Relaxed structures from a DFT study of these cases:
- an O vacancy with added S near the interface of amorphous HfO2 on amorphous In3GaZn2O8
- an O vacancy near the interface of amorphous HfO2 on amorphous In3GaZn2O8

They can include metastable forms and reference structures, such as a clean host or a free molecule. Learned potentials proposed many of the starting structures, and made any amorphous part.

A periodic cell (Ga10Hf40In30O159SZn20, charge +2), relaxed in r2SCAN:
260
Lattice="11 0 0 0 11 0 0 0 26.6804" pbc="T T T"
O 4.383 5.732 0.348
In 1.746 9.254 0.293
O 5.105 10.986 0.514
Ga 0.848 4.077 0.749
O 3.492 8.249 0.739
In 9.635 1.827 0.948
O 10.525 5.388 0.915
Zn 5.076 1.857 1.074
O 0.426 7.771 1.133
O 7.009 5.282 1.427
Zn 6.919 7.376 1.446
O 7.455 9.647 1.489
O 8.869 7.327 1.589
In 9.641 9.378 1.806
O 0.582 2.609 1.909
O 0.724 10.189 1.937
In 1.872 0.945 2.032
O 1.951 5.024 2.013
In 4.87 9.486 1.965
In 3.672 6.485 2.121
Zn 7.242 0.402 2.28
In 8.889 5.248 2.325
O 3.571 2.154 2.399
Ga 0.748 6.442 2.415
O 9.261 0.398 2.476
O 6.409 2.242 2.523
Zn 5.934 4.097 2.461
O 9.136 3.183 2.741
O 5.399 7.59 2.781
O 3.149 10.398 2.958
Zn 3.029 3.774 3.315
O 2.135 7.308 3.315
O 4.601 4.993 3.482
O 5.808 10.678 3.536
O 10.528 5.871 3.672
Zn 4.302 0.875 3.783
In 1.585 9.22 3.753
Zn 7.77 2.395 3.946
In 10.984 3.402 3.949
O 10.295 9.059 3.905
O 0.718 1.275 4.217
O 7.899 5.598 4.223
In 9.987 0.11 4.503
In 5.779 6.54 4.664
In 9.257 7.345 4.671
O 8.039 0.648 4.923
O 1.862 3.826 4.85
O 7.294 8.041 4.92
In 6.651 9.902 5.298
O 3.557 1.373 5.437
O 7.046 3.048 5.645
O 9.782 3.614 5.62
Ga 8.078 4.608 5.821
O 3.873 6.848 5.754
O 1.9 9.156 5.817
In 1.581 1.356 6.162
In 2.615 5.213 6.226
O 6.307 5.429 6.344
O 4.762 9.682 6.363
O 10.76 0.058 6.49
O 9.914 7.936 6.551
Ga 3.414 8.404 6.602
Ga 4.271 0.41 6.842
Zn 5.479 3.538 6.821
In 7.635 1.393 6.915
Zn 0.335 9.172 6.949
O 7.473 10.323 7.175
O 5.583 1.543 7.416
O 8.808 5.309 7.41
O 0.993 5.515 7.447
O 3.808 4.146 7.502
In 10.528 3.974 7.643
O 2.728 0.398 7.824
O 0.849 2.315 7.907
Ga 9.135 7.053 7.913
O 9.076 2.282 8.058
Zn 6.444 6.002 8.136
O 2.977 8.072 8.421
In 10.363 0.555 8.505
O 7.537 7.522 8.737
O 6.365 4.038 8.794
O 0.553 9.707 8.861
Zn 1.392 6.654 8.963
In 6.986 9.603 9.02
Zn 2.165 2.051 9.311
O 10.374 6.942 9.28
Zn 5.423 1.276 9.416
In 2.659 9.962 9.413
In 4.367 4.441 9.531
O 9.077 9.915 9.606
O 4.926 10.355 9.555
O 7.299 1.122 9.71
In 7.981 3.222 9.733
O 9.916 4.184 9.834
O 5.337 6.392 9.756
O 4.029 2.449 9.906
O 2.688 5.613 10.16
Ga 10.532 8.719 10.233
O 10.395 1.162 10.463
In 3.711 7.38 10.607
O 2.301 0.541 10.695
O 1.279 7.817 10.743
Ga 9.72 5.876 10.791
O 1.655 3.035 11.101
In 6.939 7.058 11.081
O 6.605 9.108 11.113
In 8.56 0.28 11.163
O 7.953 5.238 11.324
O 9.13 7.635 11.318
In 10.633 2.989 11.54
O 3.447 9.189 11.544
Ga 5.098 10.142 11.557
Zn 0.76 0.342 11.773
O 8.495 2.415 11.78
In 3.564 1.951 11.934
In 2.039 4.84 12.028
O 10.799 9.664 11.995
O 5.427 0.907 12.162
O 4.039 4.083 12.174
O 10.761 5.168 12.207
O 5.053 6.9 12.427
In 1.388 8.387 12.754
O 8.117 10.593 13.049
O 10.9 1.51 13.079
In 9.116 8.718 13.126
Zn 8.037 4.883 13.241
Ga 4.771 5.294 13.305
S 8.018 2.575 13.39
O 2.168 6.476 13.432
O 2.641 0.999 13.561
O 5.212 9.929 13.629
O 7.568 7.481 13.789
O 1.255 3.925 13.931
O 10.691 7.591 13.909
Zn 5.741 8.095 13.874
O 6.338 4.809 14.054
Hf 6.389 0.533 14.19
Hf 0.19 5.685 14.284
Zn 3.413 10.391 14.343
Zn 9.68 0.848 14.543
Hf 1.209 2.027 14.658
O 2.236 8.817 14.676
O 9.3 5.253 15.002
O 5.165 2.031 15.092
O 4.049 5.306 15.069
O 0.436 0.017 15.37
O 8.073 0.359 15.444
Hf 3.053 7.056 15.442
Zn 7.817 6.669 15.496
O 10.442 2.486 15.579
O 4.872 8.001 15.642
Hf 5.653 3.997 15.822
O 1.257 6.106 15.972
O 2.452 2.393 16.219
O 5.811 10.832 16.158
O 7.419 2.868 16.299
O 3.084 10.742 16.291
Hf 9.234 3.747 16.5
O 6.655 5.548 16.586
Hf 1.305 9.843 16.646
Hf 4.299 1.239 16.841
O 7.664 8.01 16.957
Hf 5.798 8.989 17.172
Hf 7.749 0.929 17.306
O 4.517 3.512 17.417
O 2.567 7.857 17.365
O 10.779 8.262 17.369
O 0.165 4.254 17.546
O 9.468 10.764 17.703
Hf 2.054 3.378 17.895
Hf 0.864 6.597 17.932
O 8.752 4.91 18.072
O 9.217 2.224 18.162
O 5.911 1.34 18.287
Hf 9.035 8.851 18.329
Hf 7.052 6.078 18.475
O 5.368 7.468 18.483
O 4.508 9.951 18.522
O 7.209 10.075 18.485
O 1.259 10.754 18.455
O 3.326 1.881 18.674
O 2.253 5.201 18.821
O 0.858 2.248 19.089
Hf 10.482 0.644 19.233
Hf 10.113 3.792 19.42
O 6.025 4.797 19.431
Hf 3.678 8.212 19.448
Hf 5.198 3.012 19.479
O 8.37 7.289 19.524
O 10.729 5.93 19.575
O 1.529 7.72 19.738
O 10.061 9.509 19.968
Hf 5.915 10.771 20.039
Hf 2.488 0.714 20.119
O 6.812 2.387 20.49
O 8.666 4.576 20.628
O 4.501 1.076 20.732
O 9.806 2.037 20.668
O 3.657 6.637 20.74
O 2.699 9.751 20.738
Hf 1.573 5.782 20.764
O 5.083 9.102 20.919
O 0.605 0.239 21.006
O 0.473 4.039 21.077
O 4.263 3.72 21.164
Hf 9.32 6.383 21.179
Hf 0.695 9.117 21.22
O 7.36 10.654 21.368
O 2.276 1.96 21.738
Hf 7.536 3.462 21.944
O 0.147 7.011 21.915
Hf 0.277 2.166 22.115
O 8.041 7.626 22.115
Hf 4.45 5.508 22.273
O 6.455 5.183 22.398
O 2.299 5.645 22.62
Hf 3.92 9.147 22.631
Hf 4.148 2.17 22.676
Hf 8.208 9.542 22.688
O 1.981 8.593 22.836
O 10.23 9.418 22.792
O 8.913 5.37 23.047
O 4.196 0.05 23.123
O 6.218 2.363 23.216
O 8.946 2.613 23.24
O 4.844 7.384 23.295
O 0.594 0.689 23.73
O 4.074 4.057 23.657
O 0.465 3.27 23.828
Hf 7.291 6.582 23.819
Hf 1.38 6.905 23.889
O 7.288 8.647 24.29
O 8.633 10.93 24.256
Hf 9.75 4.222 24.548
O 3.221 1.843 24.571
Hf 7.537 1.707 24.662
Hf 10.519 10.255 24.712
O 6.147 0.198 24.916
O 10.959 5.918 24.921
O 3.778 9.202 24.866
O 5.782 5.797 25.006
O 2.827 6.324 25.102
Hf 4.141 0.127 25.276
Hf 1.19 1.896 25.282
O 0.608 8.516 25.257
O 8.054 3.514 25.453
O 8.444 6.234 25.482
Hf 3.877 4.314 25.626
Hf 4.523 7.384 25.613
Hf 7.29 9.902 26.099
O 10.866 0.557 26.218
O 10.606 3.12 26.195
O 9.301 9.146 26.221
O 2.181 3.512 26.292
Zn 6.773 4.664 26.307
O 5.312 3.131 26.35
Hf 10.046 7.115 26.37
O 2.406 0.307 26.524
O 7.94 0.97 26.634
O 6.062 8.291 26.593

A periodic cell (Ga10Hf40In30O159SZn20, charge +4), relaxed in HSE06:
260
Lattice="11 0 0 0 11 0 0 0 26.6804" pbc="T T T"
O 4.391 5.783 0.339
In 1.746 9.247 0.291
O 5.104 0.004 0.523
O 3.504 8.285 0.734
Ga 0.836 4.08 0.755
In 9.648 1.821 0.945
O 10.52 5.393 0.901
Zn 5.091 1.865 1.103
O 0.438 7.776 1.122
O 7.056 5.303 1.412
Zn 6.927 7.387 1.427
O 7.465 9.678 1.48
O 8.882 7.357 1.562
In 9.644 9.397 1.795
O 0.621 2.59 1.907
O 0.73 10.197 1.928
In 1.912 0.936 1.962
O 1.963 5.066 1.96
In 4.87 9.516 1.971
In 3.683 6.527 2.11
Zn 7.242 0.401 2.325
In 8.921 5.269 2.33
O 3.584 2.139 2.43
Zn 5.946 4.125 2.411
Ga 0.765 6.46 2.41
O 9.273 0.41 2.468
O 6.46 2.272 2.496
O 9.2 3.21 2.743
O 5.409 7.626 2.766
O 3.14 10.404 2.949
Zn 3.044 3.814 3.237
O 2.148 7.338 3.302
O 4.626 5.032 3.441
O 5.786 10.694 3.565
O 10.525 5.949 3.651
In 1.577 9.235 3.726
Zn 4.243 0.858 3.839
Zn 7.802 2.442 3.909
O 10.296 9.089 3.904
In 0.026 3.354 3.958
O 7.937 5.628 4.224
O 0.705 1.276 4.299
In 9.986 0.118 4.489
In 5.792 6.57 4.625
In 9.26 7.38 4.646
O 1.869 3.949 4.741
O 8.043 0.661 4.881
O 7.304 8.07 4.914
In 6.652 9.914 5.302
O 3.531 1.304 5.528
O 7.08 3.087 5.617
O 9.816 3.643 5.611
O 3.87 6.891 5.73
Ga 8.12 4.636 5.812
O 1.895 9.265 5.801
In 2.609 5.251 6.145
In 1.577 1.116 6.223
O 6.347 5.479 6.293
O 4.798 9.684 6.414
O 10.694 0.006 6.521
O 9.94 7.849 6.554
Ga 3.401 8.448 6.568
In 7.67 1.428 6.826
Zn 5.51 3.576 6.766
Ga 4.325 0.405 6.927
Zn 0.309 9.146 6.942
O 7.497 10.375 7.171
O 5.642 1.576 7.422
O 3.825 4.19 7.405
O 8.83 5.214 7.482
O 1.034 5.451 7.453
In 10.601 3.905 7.592
O 2.792 0.311 7.929
O 0.858 2.208 7.919
Ga 9.203 6.951 7.921
O 9.07 2.273 8.036
Zn 6.366 6.075 8.06
O 2.922 8.075 8.359
In 10.316 0.568 8.524
O 6.331 4.131 8.745
O 7.585 7.488 8.719
Zn 1.466 6.645 8.922
O 0.496 9.71 8.889
In 7.04 9.547 8.978
Zn 2.209 1.957 9.305
O 10.454 6.95 9.302
Zn 5.546 1.365 9.411
In 4.321 4.457 9.407
In 2.631 9.85 9.485
In 8.025 3.427 9.617
O 5.2 10.431 9.581
O 5.274 6.451 9.703
O 9.01 10.002 9.656
O 4.055 2.472 9.893
O 9.982 4.161 9.866
O 7.338 1.523 10.028
O 2.693 5.564 10.191
Ga 10.469 8.735 10.194
O 10.349 1.178 10.498
O 2.344 0.485 10.715
Ga 9.771 5.833 10.801
In 3.691 7.317 10.751
O 1.463 7.879 10.759
In 6.928 7.006 10.918
In 8.525 0.379 11.231
O 1.664 2.954 11.156
O 9.127 7.573 11.25
O 6.748 9.044 11.206
O 7.952 5.214 11.271
O 3.643 9.221 11.46
Ga 5.261 10.137 11.542
In 10.675 2.945 11.595
Zn 0.732 0.249 11.659
In 3.642 1.906 11.891
O 10.761 9.575 11.938
In 2.007 4.777 12.033
O 5.513 0.892 12.25
O 8.696 2.438 12.234
O 10.803 5.151 12.227
O 3.918 3.989 12.309
O 5.035 6.785 12.457
In 1.254 8.281 12.777
In 9.016 8.613 13.026
O 0.006 1.31 13.103
O 8.287 10.597 13.135
Zn 7.864 5.186 13.259
Ga 4.701 5.206 13.366
O 2.108 6.391 13.47
O 2.822 0.965 13.582
S 8.197 2.806 13.681
O 5.339 9.875 13.666
O 7.577 7.253 13.778
O 10.59 7.534 13.894
Zn 5.752 7.997 13.864
O 6.236 4.521 14.004
O 1.076 3.784 14.051
Hf 6.363 0.554 14.282
Hf 0.175 5.621 14.344
Zn 3.513 10.249 14.335
Zn 9.719 0.455 14.463
Hf 1.369 1.831 14.547
O 2.191 8.809 14.582
O 9.405 2.608 14.686
O 4.03 5.338 15.127
O 9.331 5.304 15.149
O 5.153 2.006 15.155
Hf 3.005 7.069 15.43
O 0.395 0.193 15.509
O 8.049 0.42 15.472
Zn 7.959 6.702 15.611
O 4.82 8.02 15.623
Hf 5.612 3.997 15.898
O 1.232 6.116 16.021
O 2.405 2.288 16.22
O 5.791 10.826 16.199
O 3.068 10.697 16.252
O 7.3 2.885 16.498
O 6.626 5.585 16.548
Hf 9.157 3.751 16.582
Hf 1.307 9.87 16.732
Hf 4.259 1.206 16.886
O 7.637 8.05 16.957
Hf 5.747 8.982 17.178
O 0.081 3.904 17.341
O 2.495 7.976 17.307
Hf 7.691 0.924 17.352
O 4.403 3.469 17.425
O 10.738 8.332 17.366
O 9.415 10.771 17.749
Hf 2.03 3.323 17.868
O 8.726 4.954 18.024
Hf 0.873 6.734 17.951
O 9.225 2.199 18.113
O 5.857 1.306 18.339
Hf 8.981 8.872 18.372
Hf 6.988 6.095 18.466
O 5.333 7.467 18.485
O 4.48 9.944 18.526
O 7.161 10.059 18.505
O 1.242 10.752 18.486
O 3.285 1.842 18.692
O 2.126 5.168 18.747
O 0.855 2.231 19.143
Hf 10.457 0.634 19.273
Hf 10.13 3.763 19.425
O 5.981 4.775 19.357
Hf 5.163 2.996 19.512
O 10.722 5.906 19.489
O 8.332 7.272 19.517
Hf 3.691 8.235 19.527
O 1.548 7.73 19.723
O 10.048 9.508 19.981
Hf 5.876 10.771 20.063
Hf 2.455 0.746 20.189
O 6.789 2.412 20.499
O 9.777 2.045 20.648
O 8.649 4.557 20.564
Hf 1.559 5.769 20.745
O 3.632 6.579 20.701
O 4.471 1.084 20.761
O 2.667 9.77 20.773
O 5.037 9.089 20.936
O 0.566 0.244 21.034
O 0.426 4.052 21.073
O 4.245 3.723 21.181
Hf 9.309 6.355 21.154
Hf 0.671 9.12 21.256
O 7.336 10.623 21.359
O 2.244 1.98 21.787
O 0.14 7.006 21.844
Hf 7.534 3.484 21.956
O 8.075 7.612 22.112
Hf 0.228 2.171 22.154
Hf 4.428 5.519 22.298
O 6.441 5.205 22.374
O 2.274 5.641 22.603
Hf 4.143 2.189 22.708
Hf 3.886 9.172 22.681
Hf 8.206 9.53 22.687
O 1.959 8.585 22.846
O 10.233 9.406 22.802
O 8.898 5.323 22.995
O 4.191 0.074 23.144
O 6.226 2.379 23.212
O 8.969 2.607 23.219
O 4.792 7.398 23.28
O 0.569 0.708 23.732
O 4.075 4.071 23.679
O 0.458 3.285 23.838
Hf 7.306 6.576 23.809
Hf 1.388 6.894 23.899
O 8.637 10.915 24.235
O 7.287 8.637 24.272
Hf 7.559 1.699 24.643
O 3.224 1.853 24.597
Hf 9.738 4.244 24.561
Hf 10.519 10.256 24.725
O 6.154 0.212 24.922
O 10.963 5.924 24.912
O 3.775 9.221 24.865
O 5.792 5.83 24.993
O 2.837 6.331 25.095
Hf 4.149 0.143 25.295
Hf 1.183 1.913 25.279
O 0.613 8.519 25.26
O 8.028 3.522 25.405
O 8.484 6.205 25.433
Hf 3.854 4.347 25.648
Hf 4.538 7.408 25.618
Hf 7.305 9.92 26.098
O 10.88 0.563 26.214
O 10.589 3.121 26.2
O 9.308 9.154 26.212
O 2.162 3.524 26.288
Zn 6.768 4.669 26.298
O 5.276 3.198 26.425
Hf 10.053 7.123 26.377
O 2.408 0.3 26.529
O 7.977 0.98 26.596
O 6.076 8.316 26.579

A periodic cell (Ga10Hf40In30O159SZn20, charge +4), relaxed in HSE06:
260
Lattice="11 0 0 0 11 0 0 0 26.6804" pbc="T T T"
O 4.378 5.786 0.348
In 1.732 9.25 0.295
O 5.078 0.019 0.534
O 3.492 8.289 0.735
Ga 0.831 4.081 0.757
In 9.645 1.829 0.947
O 10.51 5.394 0.913
Zn 5.046 1.883 1.094
O 0.431 7.774 1.127
O 7.028 5.317 1.411
Zn 6.912 7.403 1.435
O 7.457 9.669 1.472
O 8.871 7.359 1.577
In 9.623 9.409 1.796
O 0.589 2.598 1.912
O 0.701 10.205 1.926
In 1.883 0.944 1.952
O 1.942 5.062 1.981
In 4.838 9.522 1.97
In 3.657 6.529 2.112
Zn 7.209 0.424 2.242
In 8.89 5.271 2.323
O 3.542 2.162 2.412
Zn 5.913 4.138 2.403
Ga 0.739 6.457 2.417
O 9.238 0.424 2.476
O 6.416 2.282 2.494
O 9.158 3.216 2.748
O 5.382 7.634 2.775
O 3.106 10.413 2.952
Zn 3.007 3.815 3.273
O 2.123 7.344 3.304
O 4.593 5.034 3.448
O 5.767 10.712 3.535
O 10.498 5.933 3.661
In 1.543 9.24 3.726
Zn 4.229 0.882 3.8
Zn 7.759 2.416 3.905
O 10.262 9.098 3.905
In 10.971 3.389 3.961
O 7.893 5.639 4.217
O 0.642 1.311 4.297
In 9.944 0.128 4.5
In 5.752 6.567 4.631
In 9.222 7.385 4.637
O 1.825 3.935 4.785
O 7.999 0.653 4.906
O 7.26 8.064 4.947
In 6.611 9.921 5.276
O 3.472 1.391 5.455
O 7.02 3.074 5.61
O 9.749 3.631 5.62
Ga 8.055 4.63 5.792
O 3.83 6.878 5.758
O 1.838 9.223 5.803
In 1.504 1.254 6.209
In 2.57 5.241 6.192
O 6.277 5.448 6.295
O 4.722 9.726 6.344
O 10.646 0.06 6.537
O 9.879 7.899 6.54
Ga 3.366 8.457 6.538
Ga 4.246 0.454 6.824
In 7.605 1.43 6.841
Zn 5.442 3.565 6.754
Zn 0.247 9.197 6.932
O 7.393 10.381 7.182
O 5.566 1.573 7.414
O 8.752 5.268 7.436
O 3.788 4.191 7.457
O 0.955 5.444 7.452
In 10.477 3.931 7.615
O 2.714 0.412 7.828
O 0.761 2.26 7.948
Ga 9.091 7.013 7.883
O 8.993 2.272 8.066
Zn 6.361 6.017 8.075
O 2.929 8.14 8.374
In 10.262 0.583 8.572
O 7.491 7.525 8.709
O 6.322 4.096 8.809
O 0.47 9.749 8.881
Zn 1.268 6.539 8.978
In 6.948 9.598 8.986
Zn 2.078 2.063 9.347
O 10.305 6.954 9.275
Zn 5.387 1.273 9.389
In 2.591 10.003 9.365
In 4.326 4.401 9.474
O 8.995 9.993 9.649
O 4.91 10.352 9.587
In 7.959 3.301 9.702
O 5.253 6.414 9.706
O 7.213 1.35 9.935
O 3.951 2.42 9.884
O 9.877 4.173 9.879
O 2.659 5.544 10.15
Ga 10.493 8.746 10.23
In 3.582 7.405 10.344
O 10.191 1.256 10.566
O 2.214 0.492 10.708
O 1.277 7.784 10.673
Ga 9.728 5.893 10.788
In 6.912 7.082 10.902
O 6.633 9.121 11.088
In 8.417 0.322 11.216
O 1.581 2.981 11.166
O 7.966 5.344 11.334
O 9.148 7.677 11.326
O 3.487 9.043 11.563
Ga 5.09 10.061 11.575
In 10.555 3.04 11.661
Zn 0.652 0.389 11.793
In 3.528 1.851 11.896
In 2.11 4.765 12.033
O 10.867 9.63 11.988
O 8.301 2.75 12.123
O 4.095 3.965 12.114
O 5.363 0.821 12.232
O 10.756 5.182 12.223
O 5.468 6.682 12.521
In 1.463 8.327 12.689
O 10.801 1.508 13.15
In 9.214 8.742 13.116
O 8.14 10.593 13.095
Ga 5.018 5.061 13.169
Zn 8.173 5.588 13.257
O 2.232 6.397 13.403
O 2.625 0.938 13.544
S 7.729 2.79 13.583
O 5.266 9.807 13.642
O 6.75 4.141 13.741
O 1.284 3.873 13.914
O 7.772 7.42 13.945
O 10.77 7.565 13.882
Zn 5.869 7.985 13.931
Hf 6.353 0.462 14.227
Hf 0.299 5.666 14.28
Zn 3.437 10.333 14.323
O 2.343 8.719 14.59
Zn 9.801 0.673 14.727
Hf 1.236 1.978 14.659
O 4.378 5.248 14.891
O 9.388 5.249 14.987
O 5.184 1.999 15.136
O 8.065 0.476 15.423
Hf 3.142 7.02 15.372
O 0.503 10.917 15.374
O 10.471 2.422 15.594
Zn 8.125 6.694 15.711
O 4.934 7.936 15.661
Hf 5.669 3.937 15.93
O 1.399 6.019 15.959
O 2.467 2.348 16.223
O 5.833 10.793 16.17
O 3.123 10.683 16.268
O 7.407 2.868 16.416
Hf 9.267 3.699 16.496
O 6.717 5.541 16.471
Hf 1.375 9.768 16.713
Hf 4.291 1.186 16.875
O 7.687 8.011 17.019
Hf 5.802 8.967 17.209
Hf 7.744 0.932 17.341
O 2.555 7.879 17.265
O 4.516 3.493 17.416
O 10.781 8.222 17.369
O 0.178 4.226 17.524
O 9.458 10.764 17.714
Hf 2.05 3.352 17.895
Hf 0.912 6.576 17.919
O 8.798 4.954 17.996
O 9.237 2.226 18.156
O 5.91 1.314 18.307
Hf 7.084 6.064 18.435
Hf 9.061 8.852 18.377
O 5.378 7.439 18.486
O 4.518 9.931 18.527
O 7.211 10.06 18.5
O 1.276 10.733 18.454
O 3.341 1.866 18.677
O 2.268 5.172 18.803
O 0.876 2.23 19.085
Hf 10.501 0.646 19.243
O 6.05 4.756 19.322
Hf 10.133 3.796 19.422
Hf 5.218 2.991 19.524
O 8.371 7.268 19.527
Hf 3.725 8.193 19.512
O 10.76 5.926 19.553
O 1.586 7.702 19.7
O 10.088 9.514 19.978
Hf 2.504 0.716 20.148
Hf 5.918 10.752 20.061
O 6.831 2.402 20.508
O 8.66 4.575 20.578
O 4.513 1.069 20.743
O 9.834 2.038 20.655
O 3.673 6.596 20.747
Hf 1.593 5.775 20.762
O 2.709 9.748 20.753
O 5.08 9.082 20.931
O 0.623 0.24 21.001
O 0.478 4.041 21.061
O 4.306 3.724 21.19
Hf 9.337 6.366 21.173
Hf 0.716 9.112 21.236
O 7.371 10.629 21.36
O 2.29 1.969 21.743
O 0.171 7.018 21.88
Hf 7.553 3.49 21.967
Hf 0.285 2.168 22.127
O 8.091 7.618 22.122
Hf 4.45 5.515 22.328
O 6.46 5.206 22.389
O 2.294 5.642 22.621
Hf 4.165 2.177 22.704
Hf 3.919 9.164 22.667
Hf 8.233 9.535 22.687
O 1.988 8.592 22.841
O 10.256 9.423 22.79
O 8.911 5.331 23.009
O 4.215 0.066 23.136
O 6.237 2.378 23.219
O 8.96 2.613 23.237
O 4.836 7.402 23.296
O 0.595 0.705 23.723
O 4.077 4.053 23.686
O 0.464 3.28 23.829
Hf 7.307 6.585 23.814
Hf 1.386 6.906 23.894
O 8.645 10.919 24.246
O 7.309 8.644 24.276
O 3.224 1.838 24.587
Hf 9.746 4.238 24.561
Hf 7.561 1.703 24.653
Hf 10.535 10.263 24.714
O 6.156 0.211 24.934
O 10.965 5.928 24.919
O 3.78 9.217 24.86
O 5.786 5.822 24.997
O 2.84 6.333 25.091
Hf 4.148 0.135 25.294
Hf 1.188 1.917 25.272
O 0.619 8.524 25.257
O 8.042 3.518 25.43
O 8.475 6.212 25.446
Hf 4.534 7.408 25.618
Hf 3.852 4.354 25.65
Hf 7.316 9.908 26.084
O 10.875 0.575 26.205
O 10.597 3.128 26.199
O 9.319 9.155 26.216
O 2.166 3.52 26.297
Zn 6.771 4.672 26.296
O 5.276 3.204 26.418
Hf 10.05 7.123 26.379
O 2.398 0.296 26.527
O 7.968 0.976 26.618
O 6.073 8.318 26.571
